Relaxed structures from a DFT study of FNO adsorbed on bare Cu(111)

They can include metastable forms and reference structures, such as a clean host or a free molecule. Learned potentials proposed many of the starting structures, and made any amorphous part.

A slab (Cu64FNO), relaxed in r2SCAN+rVV10 with the first 32 atoms held:
67
Lattice="10.07 0 0 -5.035 8.7209 0 0 0 23" pbc="T T F"
Cu 0 1.454 5
Cu 2.518 1.454 5
Cu 5.035 1.454 5
Cu 7.553 1.454 5
Cu -1.259 3.634 5
Cu 1.259 3.634 5
Cu 3.776 3.634 5
Cu 6.294 3.634 5
Cu -2.518 5.814 5
Cu 0 5.814 5
Cu 2.518 5.814 5
Cu 5.035 5.814 5
Cu -3.776 7.994 5
Cu -1.259 7.994 5
Cu 1.259 7.994 5
Cu 3.776 7.994 5
Cu 1.259 0.727 7.056
Cu 3.776 0.727 7.056
Cu 6.294 0.727 7.056
Cu 8.811 0.727 7.056
Cu 0 2.907 7.056
Cu 2.518 2.907 7.056
Cu 5.035 2.907 7.056
Cu 7.553 2.907 7.056
Cu -1.259 5.087 7.056
Cu 1.259 5.087 7.056
Cu 3.776 5.087 7.056
Cu 6.294 5.087 7.056
Cu -2.518 7.267 7.056
Cu 0 7.267 7.056
Cu 2.518 7.267 7.056
Cu 5.035 7.267 7.056
Cu 2.492 0.038 9.105
Cu 5.003 0.014 9.082
Cu 7.522 0.017 9.094
Cu 10.046 0.013 9.088
Cu 1.236 2.196 9.096
Cu 3.738 2.217 9.123
Cu 6.265 2.199 9.085
Cu 8.786 2.203 9.089
Cu -0.019 4.372 9.104
Cu 2.491 4.374 9.138
Cu 4.984 4.377 9.129
Cu 7.521 4.386 9.083
Cu 1.245 6.549 9.114
Cu 6.248 6.55 9.108
Cu -1.29 6.562 9.081
Cu 3.749 6.552 9.113
Cu -0.069 1.456 11.109
Cu 5.028 1.454 11.102
Cu 7.514 1.476 11.129
Cu 6.287 3.638 11.099
Cu -1.317 3.659 11.121
Cu -2.536 5.837 11.12
Cu -0.06 5.851 11.124
Cu -3.803 8.023 11.111
Cu -1.285 8.006 11.125
Cu 1.215 8.031 11.125
Cu 3.733 8.047 11.101
Cu 2.493 1.411 11.201
Cu 3.753 3.602 11.234
Cu 1.145 3.67 11.171
Cu 2.43 5.887 11.168
Cu 5.069 5.881 11.165
N 2.252 2.815 12.506
F 3.795 5.236 12.578
O 2.323 2.911 13.691

A slab (Cu64FNO), relaxed in r2SCAN+rVV10 with the first 32 atoms held:
67
Lattice="10.07 0 0 -5.035 8.7209 0 0 0 23" pbc="T T F"
Cu 0 1.454 5
Cu 2.518 1.454 5
Cu 5.035 1.454 5
Cu 7.553 1.454 5
Cu -1.259 3.634 5
Cu 1.259 3.634 5
Cu 3.776 3.634 5
Cu 6.294 3.634 5
Cu -2.518 5.814 5
Cu 0 5.814 5
Cu 2.518 5.814 5
Cu 5.035 5.814 5
Cu -3.776 7.994 5
Cu -1.259 7.994 5
Cu 1.259 7.994 5
Cu 3.776 7.994 5
Cu 1.259 0.727 7.056
Cu 3.776 0.727 7.056
Cu 6.294 0.727 7.056
Cu 8.811 0.727 7.056
Cu 0 2.907 7.056
Cu 2.518 2.907 7.056
Cu 5.035 2.907 7.056
Cu 7.553 2.907 7.056
Cu -1.259 5.087 7.056
Cu 1.259 5.087 7.056
Cu 3.776 5.087 7.056
Cu 6.294 5.087 7.056
Cu -2.518 7.267 7.056
Cu 0 7.267 7.056
Cu 2.518 7.267 7.056
Cu 5.035 7.267 7.056
Cu 2.487 0.013 9.112
Cu 5 0.013 9.104
Cu 7.527 0.018 9.079
Cu 10.05 0.01 9.107
Cu 1.239 2.187 9.104
Cu 3.736 2.19 9.116
Cu 6.265 2.193 9.081
Cu 8.777 2.216 9.106
Cu -0.039 4.382 9.093
Cu 2.489 4.383 9.088
Cu 5.009 4.38 9.081
Cu 7.531 4.377 9.092
Cu -1.287 6.562 9.121
Cu 1.217 6.551 9.113
Cu 3.742 6.56 9.089
Cu 6.277 6.562 9.126
Cu -0.062 1.483 11.104
Cu 5.024 1.495 11.103
Cu 7.51 1.463 11.121
Cu 6.232 3.637 11.101
Cu 1.238 3.656 11.102
Cu 3.743 3.668 11.12
Cu 2.489 5.839 11.127
Cu 4.973 5.829 11.117
Cu -1.246 8.03 11.145
Cu 1.248 8.028 11.121
Cu 3.725 8.016 11.126
Cu 2.485 1.519 11.174
Cu -1.309 3.612 11.197
Cu -2.59 5.811 11.161
Cu 0.009 5.863 11.193
Cu -3.86 7.994 11.172
N -1.266 5.111 12.472
F 2.471 0.015 12.589
O -1.325 5.157 13.668

A slab (Cu64FNO), relaxed in r2SCAN+rVV10 with the first 32 atoms held:
67
Lattice="10.07 0 0 -5.035 8.7209 0 0 0 23" pbc="T T F"
Cu 0 1.454 5
Cu 2.518 1.454 5
Cu 5.035 1.454 5
Cu 7.553 1.454 5
Cu -1.259 3.634 5
Cu 1.259 3.634 5
Cu 3.776 3.634 5
Cu 6.294 3.634 5
Cu -2.518 5.814 5
Cu 0 5.814 5
Cu 2.518 5.814 5
Cu 5.035 5.814 5
Cu -3.776 7.994 5
Cu -1.259 7.994 5
Cu 1.259 7.994 5
Cu 3.776 7.994 5
Cu 1.259 0.727 7.056
Cu 3.776 0.727 7.056
Cu 6.294 0.727 7.056
Cu 8.811 0.727 7.056
Cu 0 2.907 7.056
Cu 2.518 2.907 7.056
Cu 5.035 2.907 7.056
Cu 7.553 2.907 7.056
Cu -1.259 5.087 7.056
Cu 1.259 5.087 7.056
Cu 3.776 5.087 7.056
Cu 6.294 5.087 7.056
Cu -2.518 7.267 7.056
Cu 0 7.267 7.056
Cu 2.518 7.267 7.056
Cu 5.035 7.267 7.056
Cu 2.494 0.016 9.096
Cu 4.996 0.037 9.123
Cu 7.523 0.018 9.085
Cu 10.044 0.023 9.089
Cu 1.239 2.191 9.104
Cu 3.749 2.193 9.139
Cu 6.242 2.196 9.129
Cu 8.779 2.205 9.083
Cu -0.032 4.381 9.081
Cu 2.503 4.369 9.114
Cu 5.007 4.371 9.113
Cu 7.506 4.369 9.108
Cu -1.285 6.578 9.105
Cu 1.226 6.555 9.082
Cu 3.746 6.557 9.094
Cu 6.269 6.554 9.088
Cu -0.059 1.478 11.121
Cu 7.545 1.457 11.098
Cu -1.278 3.657 11.12
Cu 1.197 3.67 11.124
Cu -2.545 5.843 11.111
Cu -0.027 5.825 11.125
Cu 2.473 5.85 11.125
Cu 4.99 5.866 11.101
Cu -3.846 7.996 11.108
Cu 1.251 7.994 11.102
Cu 3.737 8.016 11.13
Cu 5.011 1.419 11.235
Cu 2.402 1.49 11.171
Cu 3.688 3.706 11.168
Cu 6.327 3.7 11.164
Cu -1.284 7.952 11.202
N 3.504 0.629 12.508
F 5.053 3.05 12.577
O 3.572 0.725 13.693

A slab (Cu64FNO), relaxed in r2SCAN+rVV10 with the first 32 atoms held:
67
Lattice="10.07 0 0 -5.035 8.7209 0 0 0 23" pbc="T T F"
Cu 0 1.454 5
Cu 2.518 1.454 5
Cu 5.035 1.454 5
Cu 7.553 1.454 5
Cu -1.259 3.634 5
Cu 1.259 3.634 5
Cu 3.776 3.634 5
Cu 6.294 3.634 5
Cu -2.518 5.814 5
Cu 0 5.814 5
Cu 2.518 5.814 5
Cu 5.035 5.814 5
Cu -3.776 7.994 5
Cu -1.259 7.994 5
Cu 1.259 7.994 5
Cu 3.776 7.994 5
Cu 1.259 0.727 7.056
Cu 3.776 0.727 7.056
Cu 6.294 0.727 7.056
Cu 8.811 0.727 7.056
Cu 0 2.907 7.056
Cu 2.518 2.907 7.056
Cu 5.035 2.907 7.056
Cu 7.553 2.907 7.056
Cu -1.259 5.087 7.056
Cu 1.259 5.087 7.056
Cu 3.776 5.087 7.056
Cu 6.294 5.087 7.056
Cu -2.518 7.267 7.056
Cu 0 7.267 7.056
Cu 2.518 7.267 7.056
Cu 5.035 7.267 7.056
Cu 2.49 0.018 9.08
Cu 5.019 0.013 9.101
Cu 7.519 0.015 9.133
Cu 10.031 0.019 9.102
Cu 1.208 2.189 9.105
Cu 3.743 2.2 9.082
Cu 6.28 2.193 9.119
Cu 8.785 2.189 9.114
Cu -0.027 4.392 9.111
Cu 2.489 4.392 9.099
Cu 5.003 4.374 9.085
Cu 7.52 4.373 9.091
Cu -1.271 6.551 9.114
Cu 1.23 6.557 9.076
Cu 3.733 6.568 9.129
Cu 6.265 6.556 9.086
Cu 2.49 1.476 11.114
Cu 4.972 1.492 11.124
Cu 1.228 3.637 11.103
Cu 3.745 3.65 11.122
Cu -1.311 3.676 11.102
Cu 6.246 3.669 11.133
Cu -2.564 5.832 11.131
Cu 5.018 5.814 11.118
Cu -3.785 7.996 11.095
Cu -1.323 8.031 11.112
Cu 0.015 1.503 11.168
Cu 7.462 1.519 11.174
Cu -0.073 5.807 11.213
Cu 2.497 5.8 11.191
Cu 3.766 7.958 11.155
Cu 1.184 8.052 11.162
N 1.235 6.605 12.482
F 8.782 0.719 12.558
O 1.256 6.612 13.678

A slab (Cu64FNO), relaxed in r2SCAN+rVV10 with the first 32 atoms held:
67
Lattice="10.07 0 0 -5.035 8.7209 0 0 0 23" pbc="T T F"
Cu 0 1.454 5
Cu 2.518 1.454 5
Cu 5.035 1.454 5
Cu 7.553 1.454 5
Cu -1.259 3.634 5
Cu 1.259 3.634 5
Cu 3.776 3.634 5
Cu 6.294 3.634 5
Cu -2.518 5.814 5
Cu 0 5.814 5
Cu 2.518 5.814 5
Cu 5.035 5.814 5
Cu -3.776 7.994 5
Cu -1.259 7.994 5
Cu 1.259 7.994 5
Cu 3.776 7.994 5
Cu 1.259 0.727 7.056
Cu 3.776 0.727 7.056
Cu 6.294 0.727 7.056
Cu 8.811 0.727 7.056
Cu 0 2.907 7.056
Cu 2.518 2.907 7.056
Cu 5.035 2.907 7.056
Cu 7.553 2.907 7.056
Cu -1.259 5.087 7.056
Cu 1.259 5.087 7.056
Cu 3.776 5.087 7.056
Cu 6.294 5.087 7.056
Cu -2.518 7.267 7.056
Cu 0 7.267 7.056
Cu 2.518 7.267 7.056
Cu 5.035 7.267 7.056
Cu 2.491 0.013 9.081
Cu 5.004 0.018 9.086
Cu 7.524 0.015 9.088
Cu 10.042 0.017 9.08
Cu 1.229 2.205 9.1
Cu 3.747 2.214 9.117
Cu 6.263 2.193 9.091
Cu 8.782 2.211 9.114
Cu -0.029 4.38 9.071
Cu 2.483 4.377 9.127
Cu 5 4.382 9.11
Cu 7.542 4.372 9.107
Cu 1.231 6.548 9.13
Cu 6.251 6.548 9.108
Cu -1.271 6.553 9.101
Cu 3.747 6.55 9.101
Cu -0.045 1.443 11.109
Cu 2.479 1.451 11.119
Cu 5.002 1.463 11.129
Cu 7.501 1.464 11.129
Cu 1.209 3.615 11.15
Cu 6.273 3.636 11.102
Cu -2.56 5.849 11.106
Cu 2.451 5.895 11.145
Cu -3.807 8.029 11.114
Cu -1.302 8.03 11.125
Cu 1.213 8.05 11.121
Cu 3.741 8.048 11.095
Cu -1.333 3.615 11.21
Cu 3.738 3.586 11.17
Cu -0.043 5.896 11.197
Cu 5.048 5.869 11.163
N -0.053 4.42 12.473
F 3.748 5.101 12.551
O 0.012 4.386 13.668

A slab (Cu64FNO), relaxed in r2SCAN+rVV10 with the first 32 atoms held:
67
Lattice="10.07 0 0 -5.035 8.7209 0 0 0 23" pbc="T T F"
Cu 0 1.454 5
Cu 2.518 1.454 5
Cu 5.035 1.454 5
Cu 7.553 1.454 5
Cu -1.259 3.634 5
Cu 1.259 3.634 5
Cu 3.776 3.634 5
Cu 6.294 3.634 5
Cu -2.518 5.814 5
Cu 0 5.814 5
Cu 2.518 5.814 5
Cu 5.035 5.814 5
Cu -3.776 7.994 5
Cu -1.259 7.994 5
Cu 1.259 7.994 5
Cu 3.776 7.994 5
Cu 1.259 0.727 7.056
Cu 3.776 0.727 7.056
Cu 6.294 0.727 7.056
Cu 8.811 0.727 7.056
Cu 0 2.907 7.056
Cu 2.518 2.907 7.056
Cu 5.035 2.907 7.056
Cu 7.553 2.907 7.056
Cu -1.259 5.087 7.056
Cu 1.259 5.087 7.056
Cu 3.776 5.087 7.056
Cu 6.294 5.087 7.056
Cu -2.518 7.267 7.056
Cu 0 7.267 7.056
Cu 2.518 7.267 7.056
Cu 5.035 7.267 7.056
Cu 2.487 0.026 9.107
Cu 5.005 0.031 9.11
Cu 7.529 0.013 9.091
Cu 10.038 0.016 9.082
Cu 1.238 2.204 9.122
Cu 3.746 2.198 9.12
Cu 6.252 2.19 9.11
Cu 8.782 2.208 9.102
Cu -0.03 4.378 9.072
Cu 2.486 4.366 9.122
Cu 4.997 4.374 9.107
Cu 7.539 4.369 9.101
Cu -1.273 6.548 9.101
Cu 1.219 6.552 9.101
Cu 3.747 6.56 9.082
Cu 6.269 6.555 9.082
Cu -0.056 1.44 11.107
Cu 7.514 1.458 11.119
Cu 6.271 3.671 11.105
Cu -2.576 5.848 11.109
Cu 2.501 5.869 11.107
Cu 5 5.851 11.116
Cu -3.826 8.005 11.116
Cu -1.303 7.995 11.105
Cu 1.236 8.025 11.119
Cu 3.742 8.014 11.122
Cu 2.445 1.44 11.171
Cu 5.034 1.454 11.175
Cu -1.336 3.612 11.198
Cu 1.214 3.659 11.161
Cu 3.751 3.703 11.171
Cu -0.02 5.892 11.198
N -0.082 4.408 12.475
F 3.729 2.208 12.593
O -0.03 4.379 13.671

A slab (Cu64FNO), relaxed in r2SCAN+rVV10 with the first 32 atoms held:
67
Lattice="10.07 0 0 -5.035 8.7209 0 0 0 23" pbc="T T F"
Cu 0 1.454 5
Cu 2.518 1.454 5
Cu 5.035 1.454 5
Cu 7.553 1.454 5
Cu -1.259 3.634 5
Cu 1.259 3.634 5
Cu 3.776 3.634 5
Cu 6.294 3.634 5
Cu -2.518 5.814 5
Cu 0 5.814 5
Cu 2.518 5.814 5
Cu 5.035 5.814 5
Cu -3.776 7.994 5
Cu -1.259 7.994 5
Cu 1.259 7.994 5
Cu 3.776 7.994 5
Cu 1.259 0.727 7.056
Cu 3.776 0.727 7.056
Cu 6.294 0.727 7.056
Cu 8.811 0.727 7.056
Cu 0 2.907 7.056
Cu 2.518 2.907 7.056
Cu 5.035 2.907 7.056
Cu 7.553 2.907 7.056
Cu -1.259 5.087 7.056
Cu 1.259 5.087 7.056
Cu 3.776 5.087 7.056
Cu 6.294 5.087 7.056
Cu -2.518 7.267 7.056
Cu 0 7.267 7.056
Cu 2.518 7.267 7.056
Cu 5.035 7.267 7.056
Cu 2.49 0.034 9.108
Cu 5.02 0.003 9.107
Cu 7.511 0.009 9.114
Cu 10.041 0.016 9.08
Cu 1.235 2.201 9.101
Cu 3.74 2.2 9.11
Cu 6.267 2.201 9.091
Cu 8.784 2.197 9.089
Cu -0.02 4.381 9.13
Cu 2.486 4.381 9.126
Cu 4.991 4.369 9.117
Cu 7.521 4.378 9.086
Cu -1.276 6.545 9.1
Cu 1.227 6.556 9.071
Cu 3.74 6.554 9.1
Cu 6.269 6.558 9.081
Cu -0.064 1.457 11.095
Cu 5.023 1.47 11.102
Cu 7.517 1.492 11.129
Cu -1.33 3.645 11.122
Cu 1.154 3.651 11.144
Cu 6.269 3.657 11.129
Cu -2.57 5.834 11.125
Cu 5.018 5.849 11.119
Cu 2.509 5.866 11.15
Cu -3.822 8.004 11.114
Cu -1.311 8.013 11.106
Cu 3.763 8.038 11.109
Cu 2.476 1.415 11.163
Cu 3.798 3.69 11.17
Cu -0.093 5.811 11.197
Cu 1.237 8.067 11.211
N 1.182 6.554 12.473
F 2.491 2.927 12.551
O 1.245 6.51 13.668

A slab (Cu64FNO), relaxed in r2SCAN+rVV10 with the first 32 atoms held:
67
Lattice="10.07 0 0 -5.035 8.7209 0 0 0 23" pbc="T T F"
Cu 0 1.454 5
Cu 2.518 1.454 5
Cu 5.035 1.454 5
Cu 7.553 1.454 5
Cu -1.259 3.634 5
Cu 1.259 3.634 5
Cu 3.776 3.634 5
Cu 6.294 3.634 5
Cu -2.518 5.814 5
Cu 0 5.814 5
Cu 2.518 5.814 5
Cu 5.035 5.814 5
Cu -3.776 7.994 5
Cu -1.259 7.994 5
Cu 1.259 7.994 5
Cu 3.776 7.994 5
Cu 1.259 0.727 7.056
Cu 3.776 0.727 7.056
Cu 6.294 0.727 7.056
Cu 8.811 0.727 7.056
Cu 0 2.907 7.056
Cu 2.518 2.907 7.056
Cu 5.035 2.907 7.056
Cu 7.553 2.907 7.056
Cu -1.259 5.087 7.056
Cu 1.259 5.087 7.056
Cu 3.776 5.087 7.056
Cu 6.294 5.087 7.056
Cu -2.518 7.267 7.056
Cu 0 7.267 7.056
Cu 2.518 7.267 7.056
Cu 5.035 7.267 7.056
Cu 2.473 0.016 9.11
Cu 5.024 0.015 9.104
Cu 7.534 0.006 9.124
Cu 10.026 0.005 9.132
Cu 1.232 2.194 9.082
Cu 3.749 2.2 9.082
Cu 6.262 2.196 9.081
Cu 8.785 2.199 9.085
Cu -0.025 4.378 9.092
Cu 2.484 4.389 9.107
Cu 5.005 4.395 9.115
Cu 7.525 4.377 9.095
Cu -1.283 6.566 9.082
Cu 1.237 6.563 9.091
Cu 3.746 6.564 9.134
Cu 6.26 6.563 9.11
Cu -0.032 1.513 11.101
Cu 2.492 1.496 11.117
Cu 4.989 1.492 11.123
Cu 7.511 1.515 11.106
Cu 1.212 3.639 11.118
Cu 3.742 3.634 11.127
Cu 6.268 3.641 11.122
Cu -1.299 3.654 11.128
Cu -2.522 5.817 11.098
Cu -0.062 5.817 11.105
Cu -1.283 8.021 11.113
Cu 2.458 5.761 11.171
Cu 5.019 5.766 11.164
Cu -3.741 8.061 11.16
Cu 1.173 8.058 11.199
Cu 3.695 8.073 11.236
N 2.297 7.169 12.494
F 5.163 7.246 12.57
O 2.4 7.194 13.682

A slab (Cu64FNO), relaxed in rev-vdW-DF2 with the first 32 atoms held:
67
Lattice="10.204 0 0 -5.102 8.8369 0 0 0 23.3059" pbc="T T F"
Cu 0 1.473 5.066
Cu 2.551 1.473 5.066
Cu 5.102 1.473 5.066
Cu 7.653 1.473 5.066
Cu -1.276 3.682 5.066
Cu 1.276 3.682 5.066
Cu 3.826 3.682 5.066
Cu 6.378 3.682 5.066
Cu -2.551 5.891 5.066
Cu 0 5.891 5.066
Cu 2.551 5.891 5.066
Cu 5.102 5.891 5.066
Cu -3.826 8.1 5.066
Cu -1.276 8.1 5.066
Cu 1.276 8.1 5.066
Cu 3.826 8.1 5.066
Cu 1.276 0.737 7.15
Cu 3.826 0.737 7.15
Cu 6.378 0.737 7.15
Cu 8.928 0.737 7.15
Cu 0 2.946 7.15
Cu 2.551 2.946 7.15
Cu 5.102 2.946 7.15
Cu 7.653 2.946 7.15
Cu -1.276 5.155 7.15
Cu 1.276 5.155 7.15
Cu 3.826 5.155 7.15
Cu 6.378 5.155 7.15
Cu -2.551 7.364 7.15
Cu 0 7.364 7.15
Cu 2.552 7.364 7.15
Cu 5.102 7.364 7.15
Cu 2.522 0.029 9.227
Cu 5.08 0.014 9.203
Cu 7.63 0.013 9.204
Cu 10.177 0.011 9.205
Cu 1.253 2.227 9.226
Cu 3.794 2.228 9.238
Cu 6.355 2.221 9.203
Cu 8.898 2.243 9.225
Cu -0.024 4.432 9.24
Cu 2.525 4.429 9.226
Cu 5.063 4.429 9.228
Cu 7.638 4.438 9.214
Cu -1.3 6.631 9.214
Cu 1.231 6.638 9.225
Cu 3.803 6.645 9.205
Cu 6.373 6.63 9.222
Cu -0.059 1.461 11.247
Cu 5.096 1.477 11.246
Cu 6.338 3.68 11.245
Cu 2.531 5.949 11.247
Cu -1.293 8.136 11.245
Cu 2.512 1.422 11.311
Cu 7.613 1.473 11.274
Cu -1.339 3.644 11.339
Cu 1.208 3.721 11.278
Cu 3.851 3.742 11.311
Cu -2.613 5.927 11.339
Cu 5.069 5.929 11.265
Cu 0.001 5.965 11.339
Cu -3.876 8.11 11.265
Cu 1.256 8.135 11.274
Cu 3.791 8.121 11.278
N -1.267 5.15 12.628
F 2.524 2.962 12.718
O -1.3 5.169 13.835

A slab (Cu64FNO), relaxed in vdW-DF2 with the first 32 atoms held:
67
Lattice="10.6168 0 0 -5.3084 9.1944 0 0 0 24.2489" pbc="T T F"
Cu 0 1.533 5.271
Cu 2.655 1.533 5.271
Cu 5.308 1.533 5.271
Cu 7.963 1.533 5.271
Cu -1.327 3.831 5.271
Cu 1.327 3.831 5.271
Cu 3.981 3.831 5.271
Cu 6.636 3.831 5.271
Cu -2.655 6.13 5.271
Cu 0 6.13 5.271
Cu 2.655 6.13 5.271
Cu 5.308 6.13 5.271
Cu -3.981 8.428 5.271
Cu -1.327 8.428 5.271
Cu 1.327 8.428 5.271
Cu 3.981 8.428 5.271
Cu 1.327 0.766 7.439
Cu 3.981 0.766 7.439
Cu 6.636 0.766 7.439
Cu 9.289 0.766 7.439
Cu 0 3.065 7.439
Cu 2.655 3.065 7.439
Cu 5.308 3.065 7.439
Cu 7.963 3.065 7.439
Cu -1.327 5.363 7.439
Cu 1.327 5.363 7.439
Cu 3.981 5.363 7.439
Cu 6.636 5.363 7.439
Cu -2.655 7.662 7.439
Cu 0 7.662 7.439
Cu 2.655 7.662 7.439
Cu 5.308 7.662 7.439
Cu 2.637 0.03 9.598
Cu 5.299 0.009 9.568
Cu 7.953 0.005 9.568
Cu 10.601 0.005 9.567
Cu 1.315 2.314 9.607
Cu 3.952 2.315 9.622
Cu 6.623 2.303 9.568
Cu 9.267 2.331 9.599
Cu -2.653 4.61 9.591
Cu -0.019 4.608 9.619
Cu 2.635 4.599 9.607
Cu 5.274 4.597 9.598
Cu -3.969 6.888 9.587
Cu -1.338 6.888 9.591
Cu 1.288 6.899 9.598
Cu 3.969 6.907 9.567
Cu -0.053 1.492 11.7
Cu 5.322 1.525 11.696
Cu 7.93 1.504 11.735
Cu 6.61 3.808 11.696
Cu 1.222 3.892 11.725
Cu 2.663 6.196 11.7
Cu 5.297 6.169 11.721
Cu -4.021 8.418 11.721
Cu 3.963 8.439 11.74
Cu -1.319 8.462 11.696
Cu 1.336 8.471 11.735
Cu 2.619 1.414 11.786
Cu -1.414 3.708 11.84
Cu 4.067 3.921 11.786
Cu -2.72 6.168 11.803
Cu 0.063 6.266 11.839
F 2.627 3.081 13.11
N -1.231 5.308 13.099
O -1.298 5.347 14.314

The free adsorbate (FNO), relaxed in rev-vdW-DF2:
3
FNO
F 1.209 -0.206 0.018
N -0.191 0.489 0.035
O -1.018 -0.283 -0.053

The free adsorbate (FNO), relaxed in vdW-DF2:
3
FNO
F 1.253 -0.217 0.018
N -0.217 0.497 0.035
O -1.036 -0.28 -0.054
